Relaxed structures from a DFT study of the gas-phase protolysis WH2Cp2 + HCl → WHCp2Cl + H2

They can include metastable forms and fragments. Learned potentials proposed many of the starting structures.

The reactants' complex (10 C, 1 Cl, 13 H and 1 W atoms, singlet), relaxed in ωB97X-D3(BJ):
25
pbc="F F F"
W -0.171 0.243 0.149
C 0.749 0.734 2.243
H 0.255 1.374 2.972
C 0.609 -0.671 2.154
H -0.012 -1.289 2.799
C 1.384 -1.145 1.051
H 1.522 -2.187 0.769
C 2.021 0.005 0.469
H 2.734 -0.015 -0.352
C 1.613 1.177 1.197
H 1.954 2.198 1.04
C -0.291 1.596 -1.669
H 0.124 2.601 -1.714
C -1.643 1.261 -1.358
H -2.416 1.962 -1.051
C -1.803 -0.14 -1.479
H -2.718 -0.694 -1.276
C -0.558 -0.718 -1.873
H -0.385 -1.767 -2.103
C 0.376 0.367 -2.007
H 1.402 0.278 -2.358
H -1.157 1.358 0.966
H -1.416 -0.704 0.837
Cl -1.163 -3.565 0.253
H -1.009 -2.257 0.342
